Relaxed structures from a DFT study of a Si dangling bond (backed by two Si and one O) near the interface of Al2O3 on Si(001)

They can include metastable forms and reference structures, such as a clean host or a free molecule. Learned potentials proposed many of the starting structures, and made any amorphous part.

A reaction's end (Al54H5O94Si104, net moment 1 μB), relaxed in HSE06:
257
Lattice="10.8885 0 0 0 10.8885 0 0.0498 0.3116 31.9149" pbc="T T T"
O 1.438 4.248 0.06
O 4.024 7.1 0.117
Si 0.225 5.298 0.532
Si 5.098 5.932 0.531
Si 5.998 10.435 0.505
Si 8.369 2.582 0.553
Si 10.689 0.452 0.689
Si 2.55 3.199 0.711
Si 3.03 8.258 0.717
Si 7.729 8.779 0.66
Si 6.859 1.348 1.841
Si 1.37 6.97 1.807
Si 6.792 6.988 1.843
Si 9.553 4.176 1.878
Si 9.485 9.714 1.896
Si 1.419 1.565 1.97
Si 4.1 4.356 1.983
Si 4.297 9.69 1.997
Si 5.512 2.856 3.147
Si 2.836 0.173 3.232
Si 8.196 5.608 3.159
Si 0.03 8.331 3.172
Si 10.886 2.876 3.325
Si 2.702 5.678 3.307
Si 8.199 0.157 3.35
Si 5.533 8.289 3.369
Si 6.848 4.238 4.537
Si 1.411 9.695 4.544
Si 4.149 1.562 4.59
Si 1.375 4.271 4.636
Si 9.549 6.979 4.555
Si 9.555 1.525 4.68
Si 4.096 6.984 4.665
Si 6.871 9.665 4.701
Si 5.486 5.589 5.932
Si 0.067 0.152 5.95
Si 5.482 0.186 5.977
Si 2.765 2.903 5.954
Si 8.187 2.919 5.971
Si 0.016 5.641 5.962
Si 8.24 8.309 6.002
Si 2.744 8.365 5.971
Si 1.407 1.528 7.314
Si 6.84 1.552 7.336
Si 4.124 4.264 7.305
Si 9.555 4.276 7.326
Si 6.839 6.949 7.318
Si 1.392 6.999 7.324
Si 4.108 9.715 7.33
Si 9.602 9.699 7.324
Si 2.75 0.175 8.688
Si 8.228 0.179 8.664
Si 0.032 2.894 8.665
Si 5.473 2.927 8.67
Si 2.775 5.632 8.66
Si 8.204 5.622 8.693
Si 5.482 8.337 8.664
Si 0.054 8.361 8.691
Si 4.116 1.557 9.998
Si 1.403 4.269 10.002
Si 6.842 4.266 10.045
Si 4.133 6.982 10.047
Si 9.564 7.017 10.022
Si 6.869 9.696 10.012
Si 9.559 1.543 10.056
Si 1.391 9.713 10.073
Si 5.523 0.227 11.308
Si 0.039 5.649 11.334
Si 10.901 0.175 11.438
Si 2.75 2.894 11.353
Si 8.171 2.895 11.412
Si 5.537 5.656 11.416
Si 2.759 8.339 11.402
Si 8.219 8.354 11.413
Si 4.176 9.777 12.628
Si 4.169 4.217 12.663
Si 9.521 4.346 12.675
Si 1.373 6.965 12.746
Si 6.831 1.505 12.795
Si 1.367 1.588 12.751
Si 6.905 7.012 12.83
Si 9.527 9.713 12.833
Si 2.78 0.166 13.971
Si 10.822 2.995 14.015
Si 2.818 5.555 13.963
Si 5.533 8.511 14.03
Si 5.499 2.919 14.111
Si 10.888 8.305 14.144
Si 8.144 0.174 14.243
Si 8.278 5.617 14.217
Si 4.167 7.043 15.141
Si 1.445 4.207 15.317
Si 1.475 9.695 15.326
Si 9.505 1.68 15.47
Si 6.867 4.22 15.535
Si 9.611 6.974 15.663
Si 6.76 9.716 15.687
Si 4.315 1.951 15.913
Si 0.44 0.585 16.365
Si 2.087 2.27 16.529
Si 5.658 5.965 16.539
Si 2.722 8.155 16.575
Si 0.55 5.837 16.719
H 4.665 3.051 16.91
Si 8.009 2.718 17.047
Si 7.962 8.116 16.996
Si 5.659 0.478 17.113
O 1.585 7.065 17.074
O 6.826 6.928 17.223
O 7.076 1.347 17.54
O 4.52 5.521 17.605
H 0.113 0.319 17.797
O 3.617 8.716 17.783
O 2.083 2.378 18.194
O 0.497 5.084 18.175
H 4.792 5.035 18.423
O 8.5 8.756 18.371
O 8.392 3.328 18.472
O 5.259 0.387 18.754
Al 1.594 0.87 19.265
Al 0.991 3.638 19.252
O 1.468 10.053 19.28
Al 7.059 0.864 19.434
Al 3.762 8.217 19.425
O 8.809 0.569 19.631
O 0.338 2.046 19.733
O 2.418 4.63 19.731
Al 1.144 6.051 19.745
O 5.459 7.575 19.679
O 5.306 4.739 19.843
O 7.925 5.541 19.892
Al 8.666 9.573 19.936
O 2.256 7.468 19.978
Al 6.283 6.112 20.137
O 10.702 7.225 20.091
Al 7.768 3.713 20.156
O 6.629 2.312 20.3
Al 0.873 8.785 20.35
O 6.953 10.136 20.34
Al 4.425 0.226 20.399
O 2.884 1.078 20.49
O 0.106 4.729 20.505
O 4.282 9.411 20.642
Al 9.855 1.523 20.671
Al 3.846 4.421 20.672
Al 9.186 6.526 20.725
O 10.179 9.607 20.826
Al 6.004 8.748 20.955
O 8.121 8.028 21.079
O 9.122 3.061 21.214
O 4.13 3.008 21.675
O 5.278 0.711 21.88
O 6.155 6.526 21.864
Al 2.718 1.957 22.029
O 10.629 0.878 22.089
Al 5.877 2.477 22.064
O 6.96 4.013 22.071
O 3.437 5.502 22.081
O 1.392 9.192 22.127
Al 10.523 4.343 22.158
O 1.487 3.234 22.264
O 9.117 5.615 22.275
Al 10.642 9.982 22.535
O 6.208 9.107 22.72
Al 4.705 6.443 22.823
O 7.396 1.632 22.91
Al 8.226 8.383 22.866
Al 6.69 10.9 22.882
Al 8.353 3.086 22.995
Al 2.19 4.659 23.019
Al 7.26 5.526 23.12
O 0.739 5.604 23.058
O 10.014 8.275 23.201
O 8.352 10.156 23.246
O 4.002 7.937 23.285
O 2.123 0.981 23.353
Al 2.447 8.738 23.414
O 10.098 3.104 23.501
Al 0.353 1.683 23.627
O 5.33 2.703 23.978
Al 10.918 6.965 23.964
O 7.674 7.116 23.968
O 5.508 5.531 24.058
O 7.979 4.306 24.334
Al 4.998 9.172 24.264
O 10.715 10.797 24.279
O 2.988 4.064 24.445
O 5.77 10.807 24.484
O 1.486 7.826 24.594
O 3.235 9.802 24.638
Al 4.757 4.154 24.725
Al 9.098 10.433 24.843
Al 2.204 0.427 25.096
Al 5.117 1.396 25.092
O 1.049 1.987 25.385
O 10.282 6.124 25.372
Al 8.89 5.043 25.604
Al 7.395 7.65 25.646
O 5.712 8.279 25.646
O 3.486 1.555 25.701
O 8.552 9.005 25.715
Al 2.335 3.114 25.883
O 8.536 0.559 26.195
Al 1.988 8.386 26.235
O 7.738 6.079 26.448
O 1.485 10.177 26.436
O 4.493 4.3 26.499
O 5.89 1.981 26.583
O 1.865 4.874 26.584
O 9.883 4.203 26.825
O 3.472 7.409 26.765
Al 0.291 5.708 26.933
Al 3.415 5.673 27.079
Al 7.363 1.337 27.203
O 0.798 7.483 27.208
Al 5.201 8.091 27.423
Al 8.232 9.726 27.369
Al 4.738 2.83 27.694
O 2.753 2.857 27.746
O 7.247 8.263 27.688
Al 0.429 10.845 27.725
O 9.954 9.705 27.936
Al 9.684 2.957 28.003
O 7.975 2.623 28.183
O 5.655 6.509 28.249
Al 7.623 6.565 28.17
O 7.065 10.857 28.241
O 10.624 1.497 28.336
O 4.698 9.4 28.388
O 9.437 6.87 28.544
Al 10.637 8.117 28.494
O 0.521 5.202 28.694
O 4.437 1.325 28.791
Al 1.917 4.172 28.857
O 3.33 5.25 28.854
O 1.797 10.927 28.936
Al 2.71 1.52 28.967
O 5.614 3.751 28.967
Al 5.462 10.724 29.137
O 7.967 5.202 29.288
Al 5.015 5.376 29.421
Al 7.299 3.615 29.534
Al 9.817 5.39 29.624
O 9.909 3.493 29.686
O 1.652 2.681 29.892
O 0.549 8.585 29.892
Al 10.86 2.06 30.179
Al 1.39 9.939 30.383
O 5.709 10.904 30.851
O 0.394 0.432 31.044
O 5.524 5.57 31.035
O 7.541 3.159 31.16
O 10.288 6.003 31.169
H 8.205 8.717 31.193
H 3.406 2.882 31.545
O 2.611 9.613 31.502
O 9.787 1.991 31.891
